Relaxed surfaces of O7Mg2Li10 (C2/m)

Miller indices refer to the conventional cell with roughly a = 23.6 Å, b = 3.3 Å, c = 4.6 Å, beta = 101.2°. A slab's termination, or an adsorbate's site, needn't be the most stable one. Unless it was free, the lattice is the bulk crystal's, which may come from another functional.

A (11-1) slab with H added as an adsorbate (1 H, 30 Li, 6 Mg and 21 O atoms, net moment 0.8 μB), relaxed in RPBE with the first 31 atoms held:
58
Lattice="5.7841 0 0 -2.7288 11.8554 0 0 0 21.2225" pbc="T T F"
Li 2.017 6.644 5.843
Li 1.931 3.489 5.855
Li -0.902 5.095 6.08
Li -0.747 11.647 6.143
Li -0.851 8.513 6.177
Mg 2.303 10.147 6.219
O 2.649 1.716 6.462
O 2.986 8.339 6.455
O 2.947 5.065 6.591
O 0.088 6.747 6.625
O 0.38 10.099 6.639
O 0.062 3.529 6.726
O -2.671 11.801 6.758
Li 3.845 3.187 7.059
Mg 0.838 1.741 7.224
Li 3.941 0.611 7.279
Li 1.094 5.096 7.323
Li 3.848 6.78 7.313
Li 1.184 8.174 7.288
Li 0.042 6.706 8.604
Li -0.102 3.638 8.665
Li 2.996 5.057 8.706
Mg 0.26 10.19 8.677
Li 3.039 11.44 8.754
Li 3.047 8.66 8.889
O 0.71 1.779 9.228
O 1.062 8.409 9.219
O 3.931 6.793 9.339
O 3.842 0.027 9.361
O 1.025 5.115 9.383
O 3.894 3.5 9.503
O -1.555 10.105 9.554
Li 1.937 0.552 10.006
Mg 4.689 1.74 10.003
Li 1.899 3.24 9.963
Li 1.975 6.807 9.97
Li -0.779 8.277 10.044
Li -0.859 5.151 10.111
Li 3.886 6.72 11.346
Li 3.804 3.65 11.437
Li 1.128 5.116 11.374
Li 1.066 11.573 11.435
Li 1.085 8.562 11.528
Mg -1.562 10.211 11.567
O 1.911 0.142 11.971
O 4.565 1.761 12.013
O -0.896 8.36 12.01
O -0.905 5.151 12.091
O 2.016 6.823 12.088
O 1.995 3.56 12.166
O 2.274 10.078 12.316
Li 0.218 0.769 12.631
Li 0.077 3.476 12.657
Li 0.074 6.753 12.675
Mg 2.722 1.797 12.816
Li 3.117 8.194 12.836
Li 2.943 5.177 12.873
H 2.018 10.342 13.219

A (11-1) slab with H added as an adsorbate (1 H, 30 Li, 6 Mg and 21 O atoms, net moment 0.1 μB), relaxed in RPBE with the first 31 atoms held:
58
Lattice="5.7841 0 0 -2.7288 11.8554 0 0 0 21.2225" pbc="T T F"
Li 2.017 6.644 5.843
Li 1.931 3.489 5.855
Li -0.902 5.095 6.08
Li -0.747 11.647 6.143
Li -0.851 8.513 6.177
Mg 2.303 10.147 6.219
O 2.649 1.716 6.462
O 2.986 8.339 6.455
O 2.947 5.065 6.591
O 0.088 6.747 6.625
O 0.38 10.099 6.639
O 0.062 3.529 6.726
O -2.671 11.801 6.758
Li 3.845 3.187 7.059
Mg 0.838 1.741 7.224
Li 3.941 0.611 7.279
Li 1.094 5.096 7.323
Li 3.848 6.78 7.313
Li 1.184 8.174 7.288
Li 0.042 6.706 8.604
Li -0.102 3.638 8.665
Li 2.996 5.057 8.706
Mg 0.26 10.19 8.677
Li 3.039 11.44 8.754
Li 3.047 8.66 8.889
O 0.71 1.779 9.228
O 1.062 8.409 9.219
O 3.931 6.793 9.339
O 3.842 0.027 9.361
O 1.025 5.115 9.383
O 3.894 3.5 9.503
O -1.55 10.051 9.517
Li 1.914 3.233 9.878
Li 1.964 0.572 9.997
Li 1.988 6.763 9.955
Li -0.755 8.282 10.01
Mg 4.698 1.72 10.057
Li -0.886 5.183 10.122
Li 1.359 8.707 11.212
Li 1.126 5.078 11.348
Li 3.771 3.691 11.45
Li 3.823 6.76 11.489
Mg -1.794 10.285 11.465
Li 0.972 11.379 11.538
O 1.791 0.139 11.975
O 4.525 1.804 12.081
O -0.927 5.185 12.089
O 1.991 6.865 12.072
O -0.861 8.471 12.079
O 1.957 3.584 12.212
O 2.205 10.121 12.21
Li 0.019 3.411 12.636
Li -0.079 0.425 12.715
Mg 2.619 1.784 12.672
Li 0.175 6.632 12.708
H -0.413 8.828 12.869
Li 2.909 5.194 12.958
Li 2.609 8.466 13.07

A (11-1) slab (30 Li, 6 Mg and 21 O atoms), relaxed in RPBE with the first 31 atoms held:
57
Lattice="5.7841 0 0 -2.7288 11.8554 0 0 0 21.2225" pbc="T T F"
Li 2.017 6.644 5.843
Li 1.931 3.489 5.855
Li -0.902 5.095 6.08
Li -0.747 11.647 6.143
Li -0.851 8.513 6.177
Mg 2.303 10.147 6.219
O 2.649 1.716 6.462
O 2.986 8.339 6.455
O 2.947 5.065 6.591
O 0.088 6.747 6.625
O 0.38 10.099 6.639
O 0.062 3.529 6.726
O -2.671 11.801 6.758
Li 3.845 3.187 7.059
Mg 0.838 1.741 7.224
Li 3.941 0.611 7.279
Li 1.094 5.096 7.323
Li 3.848 6.78 7.313
Li 1.184 8.174 7.288
Li 0.042 6.706 8.604
Li -0.102 3.638 8.665
Li 2.996 5.057 8.706
Mg 0.26 10.19 8.677
Li 3.039 11.44 8.754
Li 3.047 8.66 8.889
O 0.71 1.779 9.228
O 1.062 8.409 9.219
O 3.931 6.793 9.339
O 3.842 0.027 9.361
O 1.025 5.115 9.383
O 3.894 3.5 9.503
O -1.538 10.13 9.494
Li 1.908 3.249 9.834
Li 1.919 0.471 9.967
Mg 4.696 1.719 10.044
Li 1.961 6.849 10.014
Li -0.868 5.203 10.117
Li -0.726 8.271 10.055
Li 3.773 3.737 11.434
Li 1.108 5.132 11.411
Li 3.864 6.816 11.399
Mg -1.663 10.169 11.496
Li 1.016 11.298 11.451
Li 1.116 8.722 11.652
O 1.847 0.109 11.965
O -0.887 8.382 11.995
O 4.578 1.811 12.083
O -0.914 5.164 12.097
O 2.011 6.845 12.13
O 1.972 3.572 12.266
O 2.31 10.193 12.261
Mg 2.655 1.765 12.503
Li 0.026 3.395 12.542
Li 5.708 0.264 12.576
Li 0.077 6.82 12.641
Li 2.941 5.266 12.877
Li 3.026 8.425 12.866
